Relaxed structures from a DFT study of a Si dangling bond (backed by one Ge, one O and one Si) near the interface of SiO2 on Si0.5Ge0.5(001) strained to Si

They can include metastable forms and reference structures, such as a clean host or a free molecule. Learned potentials proposed many of the starting structures, and made any amorphous part.

A periodic cell (Ge88H11O138Si178, charge +1), relaxed in HSE06:
415
Lattice="10.8886 10.8886 0 -10.8886 10.8886 0 0.5626 0.159 30.5215" pbc="T T T"
O -8.043 8.122 0.148
O 2.866 8.15 0.15
O -2.504 2.651 0.259
O -2.535 13.549 0.271
Si 1.687 7.085 0.593
Si -6.925 9.226 0.633
Si 3.935 9.316 0.628
Si 4.394 15.046 0.628
Si 1.677 17.931 0.6
Si -1.751 9.105 0.748
Si 1.317 12.094 0.701
Si -6.612 14.982 0.656
Si -3.337 18.26 0.735
Si -1.459 3.794 0.798
Si -3.372 7.329 0.772
Si -3.622 12.411 0.752
Si 7.276 12.423 0.762
Si -1.443 14.646 0.843
Si -1.674 20.041 0.771
Si -9.594 11.965 1.008
Si 2.801 5.433 1.912
Ge 5.651 8.23 1.916
Si 2.802 16.268 1.887
Si -2.566 5.484 2.012
Ge -5.253 8.17 1.971
Ge 0.131 8.234 1.964
Si 2.808 10.86 2.013
Ge -5.208 13.654 2.02
Ge 5.708 13.675 2.04
Si -2.568 16.385 1.98
Ge 0.151 19.089 1.999
Si -7.969 10.767 2.098
Si -2.616 10.814 2.116
Si 8.288 10.829 2.127
Ge 0.131 2.729 2.171
Ge 0.111 13.495 2.171
Ge 4.235 6.789 3.315
Ge 4.205 17.622 3.331
Si 1.577 4.114 3.442
Ge -1.163 6.788 3.435
Si 1.49 9.542 3.434
Ge -6.64 12.274 3.418
Ge 4.213 12.27 3.36
Si 1.533 14.945 3.393
Si -3.892 15.04 3.43
Ge -1.186 17.662 3.448
Si -3.869 4.14 3.461
Si -9.398 9.498 3.483
Si -4.005 9.537 3.482
Si 6.891 9.544 3.481
Ge -1.271 12.144 3.56
Ge 9.659 12.144 3.551
Si -2.547 2.773 4.846
Si -7.99 8.141 4.788
Si -2.582 8.181 4.801
Si 2.885 8.181 4.751
Si -7.996 13.644 4.827
Si 2.885 13.64 4.8
Si -2.584 13.653 4.833
Ge -5.319 16.32 4.824
Ge 0.181 16.265 4.85
Ge 5.572 16.301 4.842
Si -2.584 19.076 4.805
Ge 0.177 5.404 4.874
Ge 0.145 10.8 4.928
Ge -5.33 10.872 4.898
Ge 5.541 10.895 4.86
Ge 0.168 21.695 4.946
Ge -3.908 6.809 6.232
Ge 1.591 6.813 6.228
Si -6.722 9.501 6.239
Si 4.163 9.518 6.217
Ge 1.548 12.255 6.232
Ge 6.986 12.266 6.235
Si -1.233 14.947 6.243
Si -6.678 14.981 6.242
Si 4.199 14.96 6.237
Ge -3.91 17.7 6.231
Ge 1.569 17.672 6.234
Si -1.217 4.069 6.264
Si -1.274 9.48 6.272
Ge -9.329 12.26 6.257
Ge -3.91 12.278 6.257
Si -1.275 20.371 6.274
Si -2.576 5.402 7.632
Ge -5.306 8.199 7.646
Ge 0.152 8.164 7.64
Ge 5.574 8.209 7.63
Si 2.851 10.848 7.636
Ge 5.599 13.652 7.645
Si -2.575 16.288 7.624
Ge 0.151 19.049 7.639
Ge 0.156 2.739 7.677
Si 2.886 5.418 7.658
Si -8.032 10.841 7.651
Si -2.584 10.859 7.655
Si 8.302 10.861 7.653
Ge 0.15 13.624 7.658
Ge -5.298 13.657 7.658
Si 2.886 16.293 7.66
Ge -1.23 6.766 9.039
Si 1.519 9.519 9.041
Si 6.953 9.539 9.048
Ge -6.697 12.249 9.026
Ge 4.195 12.245 9.014
Si 1.547 14.954 9.049
Ge -1.236 17.653 9.037
Si 1.515 20.402 9.046
Si 1.556 4.075 9.056
Ge 4.212 6.813 9.073
Si -3.931 9.541 9.054
Ge -1.249 12.237 9.076
Ge 9.636 12.236 9.08
Si -3.895 14.976 9.056
Si 6.992 14.972 9.055
Ge 4.209 17.693 9.075
Si -2.585 8.166 10.402
Si 8.299 8.166 10.399
Ge 5.565 10.889 10.448
Si 2.891 13.627 10.446
Ge 0.159 5.383 10.457
Si 2.85 8.207 10.462
Ge 0.15 10.837 10.472
Ge -5.322 10.891 10.452
Si -8 13.631 10.455
Si -2.586 13.641 10.481
Si 8.302 13.642 10.483
Ge -5.269 16.305 10.47
Ge 0.159 16.27 10.453
Ge 5.619 16.299 10.472
Si 2.851 19.092 10.464
Ge 0.148 21.724 10.475
Si -1.283 9.482 11.812
Si 9.601 9.481 11.812
Si 4.169 9.576 11.85
Si -1.223 4.07 11.878
Si 4.229 4.074 11.86
Ge -3.874 6.807 11.873
Ge 1.547 6.774 11.862
Si -6.72 9.577 11.85
Ge -9.32 12.235 11.856
Ge 1.572 12.234 11.852
Ge -3.969 12.289 11.889
Ge 6.917 12.287 11.888
Si -1.224 14.959 11.876
Si 4.226 14.959 11.858
Ge -3.875 17.697 11.875
Ge 1.544 17.661 11.861
Ge 0.07 8.119 13.215
Ge -5.31 8.242 13.191
Ge 5.577 8.242 13.193
Si -2.654 10.799 13.176
Si 8.232 10.798 13.178
Ge 0.182 13.611 13.248
Ge 0.068 19.007 13.215
Ge 0.179 2.721 13.253
Si -2.538 5.413 13.29
Si 2.925 5.404 13.262
Si -8.016 10.886 13.327
Si 2.874 10.885 13.327
Si -2.538 16.301 13.29
Si 2.924 16.292 13.26
Ge -5.334 13.684 13.378
Ge 5.554 13.683 13.376
Ge -1.271 12.137 14.5
Ge 9.613 12.136 14.503
Si 1.597 4.059 14.642
Ge 4.268 6.851 14.63
Si 1.468 9.445 14.554
Si 1.595 14.95 14.639
Ge 4.267 17.742 14.626
Si 1.465 20.335 14.554
Si -3.974 9.534 14.656
Si 6.912 9.534 14.658
Si -3.866 15.035 14.736
Si 7.021 15.035 14.734
Ge -1.247 6.781 14.764
Ge -6.721 12.285 14.832
Ge 4.169 12.283 14.831
Ge -1.248 17.669 14.765
Si 0.058 10.723 15.861
Si 0.054 21.611 15.863
Si 2.805 8.169 15.973
Si -2.51 13.546 15.951
Si 8.375 13.546 15.953
Si 2.804 19.06 15.971
Ge 0.253 5.376 16.071
Ge -5.063 5.719 16.116
Ge 5.824 5.714 16.12
Si -2.636 8.237 16.079
Si 8.25 8.235 16.079
Ge 0.253 16.266 16.072
Si 3.01 2.991 16.228
Ge -5.262 10.88 16.169
Ge 5.624 10.878 16.172
Si 3.013 13.882 16.22
O 1.081 0.882 16.587
O 1.088 11.774 16.576
Si -0.809 3.61 17.226
Si -0.806 14.497 17.227
Si 4.235 15.493 17.347
Si 4.234 4.601 17.356
Si 1.832 6.573 17.384
Si -6.902 9.605 17.357
Si 3.985 9.602 17.363
Si -1.452 9.753 17.354
Si 9.433 9.751 17.354
Si -3.567 12.057 17.406
Si 7.32 12.055 17.409
Si 1.833 17.463 17.383
Si 0.796 2.004 17.721
O 2.288 2.657 17.714
Si 0.805 12.893 17.713
O 2.294 13.547 17.708
Ge -3.945 7.185 17.783
Ge 6.943 7.183 17.784
O 3.073 5.636 17.9
O -2.466 10.937 17.894
O 8.421 10.935 17.895
O 3.074 16.526 17.896
H -7.815 10.568 18.031
H 3.071 10.564 18.036
H -1.247 4.022 18.571
O -5.864 14.862 18.632
H -1.244 14.903 18.573
O 5.027 14.86 18.618
O 1.104 7.199 18.694
O -0.892 8.95 18.668
O -4.069 12.911 18.7
O 6.819 12.907 18.705
O 1.107 18.09 18.696
O -0.893 19.836 18.667
Si -5.552 8.561 18.899
Si 5.338 8.558 18.903
O 0.329 12.106 19.041
O 0.312 1.226 19.052
O -3.337 4.48 19.421
Si -0.246 7.671 19.432
Si -4.556 14.295 19.379
Si 6.33 14.295 19.374
O -3.336 15.37 19.425
Si -0.247 18.556 19.429
O -1.288 6.419 19.477
O -1.286 17.302 19.468
Si -2.867 6.027 19.66
O -4.958 9.855 19.736
O 5.932 9.856 19.735
Si -2.864 16.917 19.66
O -6.133 7.539 20.048
O 4.766 7.538 20.059
Si 0.038 1.255 20.639
Si 0.045 12.138 20.626
O 0.177 8.159 20.912
O -5.021 13.987 20.878
O 5.85 13.995 20.87
O 0.165 19.041 20.913
O -1.543 12.073 20.991
O 9.342 12.099 21.022
O 0.689 2.619 21.169
O -3.137 6.326 21.245
Si -5.237 10.411 21.236
Si 5.637 10.424 21.228
O -10.19 10.79 21.25
O 0.72 10.796 21.246
O 0.67 13.514 21.159
O -3.127 17.224 21.245
O -6.223 11.682 21.311
O 4.64 11.688 21.282
O -7.609 13.869 21.509
O 3.257 13.879 21.493
Si -6.317 7.68 21.654
Si 4.583 7.686 21.665
Si -6.155 13.24 21.741
Si 4.709 13.244 21.721
O -3.829 10.884 21.84
O 7.036 10.923 21.836
O 1.612 4.972 21.921
Si 0.068 9.452 21.873
O 1.592 15.871 21.906
Si 0.033 20.336 21.868
O 3.065 7.271 22.021
O 3.048 18.169 22.007
Si 1.805 3.352 22.064
O -5.944 9.205 22.064
O 4.939 9.219 22.063
O -1.511 9.72 22.131
O 9.339 9.717 22.097
Si -2.276 11.143 22.107
Si 8.592 11.15 22.112
Si 1.784 14.252 22.053
O -5.354 6.687 22.477
O 5.556 6.71 22.495
Si -3.861 6.122 22.683
Si -3.843 17.017 22.687
Si 2.35 6.077 22.839
Si 2.331 16.976 22.824
O -3.886 15.459 23.141
O -3.9 4.567 23.151
O 0.808 9.163 23.269
O -5.663 13.44 23.273
O 5.196 13.435 23.254
O 0.742 20.055 23.281
O -2.135 11.853 23.543
O 1.549 2.811 23.559
O 3.492 5.248 23.632
O 8.735 11.814 23.571
O 1.53 13.716 23.551
O 3.47 16.15 23.62
O 1.357 6.697 23.944
O -3.163 6.979 23.868
O 1.341 17.597 23.93
O -3.134 17.852 23.882
Si -4.661 14.405 24.101
Si 6.194 14.395 24.091
H 2.015 3.204 24.3
H 1.98 14.122 24.296
Si 0.683 8.073 24.447
Si 0.665 18.961 24.457
O -0.851 7.765 24.758
O -0.845 18.621 24.837
O 7.188 13.441 24.928
O -3.653 13.467 24.939
Si -2.784 12.107 24.987
Si 8.061 12.085 25.001
Si 3.943 5.107 25.161
Si -2.293 7.254 25.199
O 5.329 15.244 25.166
O -5.517 15.259 25.182
Si 3.915 16.007 25.152
Si -2.297 18.107 25.239
O -3.709 10.829 25.405
O 7.153 10.8 25.436
O 2.793 4.164 25.817
O 1.378 8.636 25.773
O 2.739 15.097 25.808
O 4.043 17.454 25.841
O 1.393 19.543 25.759
O 4.039 6.554 25.85
O -2.162 5.862 26.03
O -1.561 12.32 26.02
O 9.272 12.334 26.045
O -2.19 16.711 26.07
O -2.916 8.411 26.158
O 7.953 8.377 26.183
O -5.435 8.818 26.175
O 5.435 8.799 26.261
H -7.982 10.62 26.269
Si -4.013 9.579 26.393
Si 6.868 9.551 26.435
H 2.848 10.599 26.398
O 0.716 2.738 26.571
O 0.767 13.56 26.668
Si 4.531 7.633 26.948
Si -6.331 7.67 26.901
Si 2.15 9.431 26.943
Si -8.684 9.483 26.873
Si -0.752 2.282 27.104
Si 2 3.568 27.081
Si -0.726 13.111 27.143
Si 2.027 14.464 27.108
O -1.538 3.652 27.476
Si -1.917 5.232 27.494
O -7.609 8.442 27.532
O -1.522 14.486 27.495
Si -1.956 16.05 27.526
O 3.237 8.38 27.571
O -4.026 10.216 27.892
O 6.908 10.186 27.934
O -7.897 13.462 27.88
O 3.127 13.549 27.854
O 5.312 15.064 27.93
O 1.602 4.799 28.037
O -5.477 6.86 28.023
O -5.71 14.98 27.994
O 1.176 20.945 27.993
O 5.368 6.781 28.056
O 1.088 9.937 28.059
O 1.584 15.687 28.055
O -0.705 6.067 28.207
O -3.278 5.394 28.343
O 5.387 12.369 28.278
O -3.35 16.156 28.339
O -0.768 16.901 28.267
O -0.488 1.265 28.35
O -0.534 12.06 28.369
O -5.633 12.324 28.386
Si 4.577 13.743 28.528
Si -6.473 13.681 28.602
Si -4.929 16.27 28.619
Si 6.027 16.365 28.6
Si 0.589 5.548 29.036
Si 11.171 10.903 29.02
Si -4.756 11.113 29.016
Si 6.156 11.136 29.002
Si 0.13 10.752 29.07
Si 0.557 16.403 29.066
O -0.98 9.738 29.692
O 1.431 6.7 29.792
O 10.157 9.916 29.795
O 5.093 10.233 29.827
O 1.384 17.583 29.809
H -3.081 18.163 29.83
H -3.119 7.248 29.87
O -5.756 10.154 29.856
O -3.647 11.801 29.96
O 7.254 11.797 29.982
O 0.026 4.467 30.091
O 4.415 14.055 30.11
O 0.046 15.312 30.128
O -9.601 11.527 30.167
H 2.479 13.132 30.224
O -6.764 14.013 30.179
O -5.194 16.176 30.222
O 5.756 16.295 30.204
O 0.947 11.202 30.387

A periodic cell (Ge88H11O138Si178, net moment 1 μB), relaxed in HSE06:
415
Lattice="10.8886 10.8886 0 -10.8886 10.8886 0 0.5626 0.159 30.5215" pbc="T T T"
O -8.027 8.138 0.157
O 2.866 8.156 0.154
O -2.508 2.661 0.271
O -2.523 13.553 0.279
Si 1.695 7.08 0.6
Si 3.94 9.314 0.637
Si -6.543 15.025 0.64
Si 4.403 15.045 0.636
Si 1.694 17.951 0.608
Si -6.945 9.283 0.655
Si 1.323 12.099 0.711
Si -9.399 12.162 0.735
Si -1.431 3.773 0.838
Si -3.374 7.326 0.788
Si -1.749 9.101 0.757
Si -3.615 12.419 0.767
Si 7.29 12.421 0.774
Si -3.34 18.258 0.76
Si -1.686 20.034 0.779
Si -1.442 14.658 0.854
Si 2.81 5.417 1.9
Ge 5.645 8.225 1.934
Si 2.814 16.28 1.891
Si -2.561 5.476 2.021
Ge -5.259 8.195 1.963
Ge 0.134 8.225 1.972
Si 2.812 10.861 2.021
Ge -5.202 13.662 2.034
Ge 5.716 13.673 2.047
Si -2.569 16.385 2.003
Ge 0.156 19.102 2.001
Ge 0.155 2.63 2.139
Si -8.058 10.816 2.062
Si -2.611 10.814 2.126
Si 8.297 10.83 2.144
Ge 0.117 13.504 2.175
Ge 4.226 6.779 3.317
Ge 4.211 17.64 3.335
Si 1.55 4.079 3.398
Ge -1.167 6.784 3.445
Si 1.491 9.538 3.438
Ge -6.667 12.257 3.383
Ge 4.217 12.272 3.367
Si -3.887 15.036 3.447
Si 1.542 14.954 3.395
Ge -1.175 17.669 3.449
Si -3.867 4.14 3.475
Si -9.383 9.511 3.475
Si -4.006 9.538 3.488
Si 6.892 9.547 3.485
Ge -1.265 12.149 3.564
Ge 9.657 12.168 3.555
Si -8.004 8.146 4.787
Si -2.581 8.184 4.805
Si 2.882 8.174 4.756
Si -7.999 13.645 4.803
Si 2.887 13.644 4.804
Si -2.58 13.651 4.846
Ge -5.323 16.318 4.83
Ge 5.569 16.307 4.842
Si -2.581 19.077 4.807
Si -2.556 2.76 4.859
Ge 0.186 5.384 4.856
Ge 0.148 10.8 4.93
Ge -5.344 10.883 4.882
Ge 5.542 10.894 4.868
Ge 0.184 16.268 4.854
Ge 0.158 21.693 4.932
Ge -3.908 6.81 6.234
Ge 1.582 6.8 6.221
Si -6.725 9.504 6.231
Si 4.161 9.515 6.219
Ge -9.332 12.258 6.238
Ge 1.55 12.256 6.234
Ge 6.976 12.269 6.249
Si -1.228 14.949 6.248
Si -6.689 14.973 6.234
Si 4.199 14.966 6.241
Ge -3.909 17.7 6.23
Ge 1.574 17.671 6.24
Si -1.218 4.066 6.259
Si -1.274 9.481 6.275
Ge -3.917 12.271 6.254
Si -1.272 20.376 6.273
Si -2.575 5.4 7.63
Ge -5.309 8.203 7.641
Ge 0.152 8.159 7.636
Ge 5.575 8.208 7.631
Si -8.036 10.845 7.641
Si 2.85 10.846 7.638
Si -2.576 16.288 7.625
Ge 0.149 19.049 7.638
Ge 0.159 2.736 7.667
Si 2.884 5.415 7.655
Si -2.588 10.859 7.655
Si 8.299 10.858 7.655
Ge 0.152 13.623 7.661
Ge -5.302 13.657 7.652
Ge 5.59 13.651 7.653
Si 2.882 16.291 7.667
Ge -1.233 6.766 9.038
Si 1.516 9.515 9.04
Ge -6.7 12.248 9.021
Ge 4.187 12.246 9.02
Ge -1.237 17.654 9.037
Si 1.515 20.403 9.042
Si 1.553 4.071 9.052
Ge 4.209 6.811 9.069
Si -3.934 9.539 9.053
Si 6.952 9.538 9.051
Ge -1.252 12.237 9.075
Ge 9.637 12.238 9.074
Si -3.898 14.974 9.052
Si 1.547 14.951 9.056
Si 6.991 14.972 9.054
Ge 4.208 17.695 9.073
Si -2.587 8.165 10.401
Si 8.297 8.164 10.401
Ge -5.325 10.891 10.449
Ge 5.562 10.889 10.449
Ge 0.158 5.381 10.454
Si 2.849 8.206 10.46
Ge 0.147 10.835 10.47
Si -8.001 13.629 10.452
Si -2.588 13.641 10.48
Si 2.886 13.624 10.453
Si 8.302 13.641 10.48
Ge -5.271 16.303 10.467
Ge 0.156 16.27 10.453
Ge 5.617 16.3 10.47
Si 2.85 19.094 10.461
Ge 0.146 21.724 10.47
Si -1.286 9.482 11.811
Si 9.6 9.481 11.81
Si -6.721 9.577 11.848
Si 4.166 9.576 11.85
Si -1.225 4.07 11.876
Si 4.227 4.073 11.857
Ge -3.876 6.806 11.872
Ge 1.545 6.772 11.859
Ge -9.322 12.234 11.852
Ge 1.567 12.23 11.856
Ge -3.971 12.287 11.887
Ge 6.916 12.286 11.885
Si -1.226 14.959 11.876
Si 4.225 14.959 11.858
Ge -3.878 17.695 11.874
Ge 1.544 17.66 11.859
Ge 0.178 2.721 13.249
Ge 0.069 8.118 13.213
Ge -5.311 8.242 13.189
Ge 5.575 8.241 13.191
Si -2.656 10.799 13.176
Si 8.231 10.798 13.176
Ge 0.178 13.609 13.249
Ge 0.067 19.007 13.212
Si -2.54 5.412 13.289
Si 2.923 5.403 13.259
Si -8.017 10.885 13.325
Si 2.871 10.882 13.328
Si -2.54 16.3 13.29
Si 2.922 16.292 13.259
Ge -5.335 13.684 13.375
Ge 5.552 13.682 13.375
Ge -1.275 12.136 14.502
Ge 9.613 12.136 14.501
Si 1.595 4.059 14.639
Ge 4.265 6.851 14.628
Si 1.464 9.443 14.556
Si 1.594 14.948 14.639
Ge 4.265 17.741 14.624
Si 1.464 20.335 14.553
Si -3.976 9.533 14.656
Si 6.91 9.534 14.656
Si -3.869 15.033 14.735
Si 7.019 15.034 14.732
Ge -1.249 6.781 14.762
Ge -6.722 12.284 14.829
Ge 4.167 12.282 14.831
Ge -1.249 17.669 14.762
Si 0.055 10.722 15.862
Si 0.054 21.612 15.86
Si 2.802 8.168 15.974
Si -2.513 13.545 15.953
Si 8.373 13.545 15.951
Si 2.803 19.059 15.97
Ge 0.251 5.377 16.069
Ge -5.066 5.717 16.115
Ge 5.822 5.714 16.118
Si -2.638 8.235 16.078
Si 8.249 8.235 16.076
Ge 0.251 16.265 16.07
Si 3.01 2.993 16.222
Ge -5.264 10.879 16.168
Ge 5.623 10.877 16.172
Si 3.01 13.88 16.22
O 1.081 0.881 16.585
O 1.085 11.769 16.582
Si -0.811 3.611 17.223
Si -0.807 14.497 17.226
Si 9.432 9.751 17.35
Si 4.233 15.491 17.347
Si 4.233 4.601 17.352
Si 1.83 6.571 17.384
Si -6.903 9.604 17.358
Si 3.984 9.599 17.363
Si -1.455 9.751 17.354
Si -3.569 12.055 17.407
Si 7.319 12.055 17.407
Si 1.832 17.462 17.381
Si 0.797 2.008 17.714
O 2.288 2.659 17.71
Si 0.801 12.893 17.715
O 2.291 13.546 17.71
Ge -3.947 7.183 17.782
Ge 6.943 7.181 17.781
O 3.072 5.635 17.901
O -2.469 10.934 17.896
O 8.42 10.935 17.895
O 3.072 16.524 17.897
H -7.815 10.565 18.035
H 3.073 10.56 18.042
H -1.246 4.019 18.569
O -5.866 14.859 18.627
H -1.242 14.903 18.573
O 5.024 14.86 18.62
O 1.102 7.196 18.696
O -0.894 8.948 18.67
O -4.072 12.907 18.704
O 6.817 12.907 18.703
O 1.106 18.088 18.694
O -0.894 19.836 18.663
Si -5.552 8.559 18.899
Si 5.339 8.554 18.901
O 0.315 1.233 19.048
O 0.322 12.111 19.045
O -3.338 4.478 19.422
Si -0.249 7.668 19.433
Si -4.558 14.293 19.377
Si 6.329 14.294 19.374
O -3.337 15.367 19.42
Si -0.249 18.556 19.426
O -1.291 6.417 19.479
O -1.287 17.302 19.468
Si -2.87 6.026 19.661
O -4.956 9.852 19.737
O 5.934 9.852 19.732
Si -2.866 16.915 19.657
O -6.131 7.537 20.05
O 4.771 7.534 20.059
Si 0.042 1.259 20.634
Si 0.041 12.138 20.63
O 0.174 8.156 20.913
O -5.027 13.991 20.876
O 5.851 13.992 20.87
O 0.166 19.044 20.908
O -1.545 12.075 21.003
O 9.346 12.1 21.013
O 0.691 2.622 21.17
O -3.139 6.325 21.246
Si -5.239 10.411 21.235
Si 5.644 10.42 21.225
O -10.184 10.794 21.239
O 0.715 10.792 21.244
O 0.672 13.508 21.168
O -3.128 17.216 21.243
O -6.225 11.683 21.302
O 4.646 11.683 21.282
O -7.611 13.868 21.518
O 3.26 13.867 21.496
Si -6.317 7.68 21.656
Si 4.588 7.683 21.665
Si -6.156 13.239 21.741
Si 4.714 13.238 21.724
O -3.832 10.886 21.842
O 7.044 10.918 21.826
O 1.614 4.978 21.916
Si 0.063 9.449 21.874
O 1.604 15.865 21.894
Si 0.043 20.341 21.862
O 3.068 7.276 22.02
O 3.049 18.169 22.008
Si 1.803 3.358 22.068
O -5.947 9.207 22.063
O 4.948 9.215 22.063
O -1.516 9.718 22.129
O 9.35 9.723 22.098
Si -2.28 11.142 22.116
Si 8.598 11.154 22.107
Si 1.789 14.248 22.056
O -5.353 6.69 22.481
O 5.56 6.706 22.497
Si -3.861 6.12 22.686
Si -3.838 17.013 22.689
Si 2.35 6.083 22.838
Si 2.328 16.974 22.82
O -3.903 4.564 23.148
O -3.884 15.456 23.144
O 0.802 9.166 23.27
O -5.657 13.43 23.269
O 5.202 13.429 23.256
O 0.764 20.061 23.267
O 1.54 2.826 23.565
O 3.49 5.255 23.63
O -2.14 11.843 23.555
O 8.735 11.829 23.559
O 1.533 13.724 23.558
O 3.464 16.156 23.628
O 1.353 6.703 23.939
O -3.161 6.972 23.872
O 1.313 17.588 23.905
O -3.12 17.851 23.874
Si -4.663 14.4 24.103
Si 6.196 14.393 24.095
H 1.988 3.23 24.312
H 1.976 14.136 24.303
Si 0.675 18.967 24.444
Si 0.679 8.076 24.451
O -0.855 7.768 24.759
O -0.844 18.668 24.825
O 7.193 13.444 24.931
O -3.656 13.463 24.942
Si -2.784 12.104 25.002
Si 8.08 12.096 25
Si 3.94 5.116 25.163
Si -2.291 7.246 25.207
O 5.327 15.243 25.163
O -5.528 15.253 25.172
Si 3.915 16.011 25.159
Si -2.282 18.118 25.231
O -3.702 10.825 25.43
O 7.182 10.806 25.44
O 1.438 19.523 25.731
O 2.774 4.197 25.819
O 4.058 6.568 25.84
O 1.377 8.639 25.774
O 2.74 15.101 25.815
O 4.05 17.457 25.846
O -2.149 5.851 26.03
O -1.555 12.331 26.024
O 9.306 12.353 26.017
O -2.142 16.718 26.047
O -2.92 8.4 26.164
O 7.948 8.37 26.181
O -5.437 8.823 26.199
O 5.437 8.826 26.242
H -8.005 10.621 26.332
Si -4.009 9.573 26.418
Si 6.878 9.559 26.436
H 2.84 10.607 26.391
O 0.751 2.715 26.618
O 0.779 13.558 26.677
Si -6.333 7.668 26.918
Si 4.545 7.653 26.936
Si 2.15 9.436 26.944
Si -8.704 9.462 26.895
Si -0.733 2.265 27.12
Si 2.028 3.569 27.104
Si 2.045 14.456 27.121
Si -0.717 13.117 27.15
O -1.519 3.643 27.477
Si -1.899 5.221 27.498
O -7.617 8.426 27.548
O -1.505 14.499 27.493
Si -1.911 16.072 27.513
O 3.246 8.39 27.561
O 3.151 13.533 27.845
O -4.004 10.197 27.919
O 6.916 10.184 27.936
O -7.81 13.491 27.856
O -5.623 15.022 27.949
O 5.328 15.059 27.932
O 5.401 6.817 28.038
O -5.47 6.851 28.028
O 1.095 20.871 27.973
O 1.623 4.785 28.074
O 1.089 9.94 28.059
O 1.618 15.666 28.087
O -0.683 6.059 28.196
O -0.71 16.914 28.235
O -0.52 1.221 28.344
O -3.264 5.391 28.339
O -5.554 12.347 28.336
O 5.403 12.364 28.285
O -3.296 16.218 28.328
O -0.532 12.061 28.372
Si 4.595 13.739 28.533
Si -6.377 13.715 28.561
Si -4.877 16.314 28.607
Si 6.042 16.359 28.606
Si 11.131 10.851 29.033
Si -4.738 11.123 29.024
Si 6.17 11.132 29.015
Si 0.596 5.543 29.055
Si 0.134 10.754 29.077
Si 0.587 16.411 29.075
O -0.972 9.74 29.701
O 1.434 6.71 29.795
O 10.078 9.865 29.774
O 5.104 10.228 29.835
O 1.416 17.589 29.81
H -3.109 7.248 29.882
O -5.765 10.195 29.862
H -3.079 18.162 29.856
O -3.63 11.803 29.974
O 7.264 11.795 29.993
O 0.014 4.483 30.111
O -6.614 14.066 30.126
O 4.421 14.058 30.111
O 0.035 15.339 30.135
O -9.656 11.417 30.17
H 2.49 13.139 30.238
O -5.135 16.237 30.21
O 5.773 16.287 30.209
O 0.959 11.21 30.385
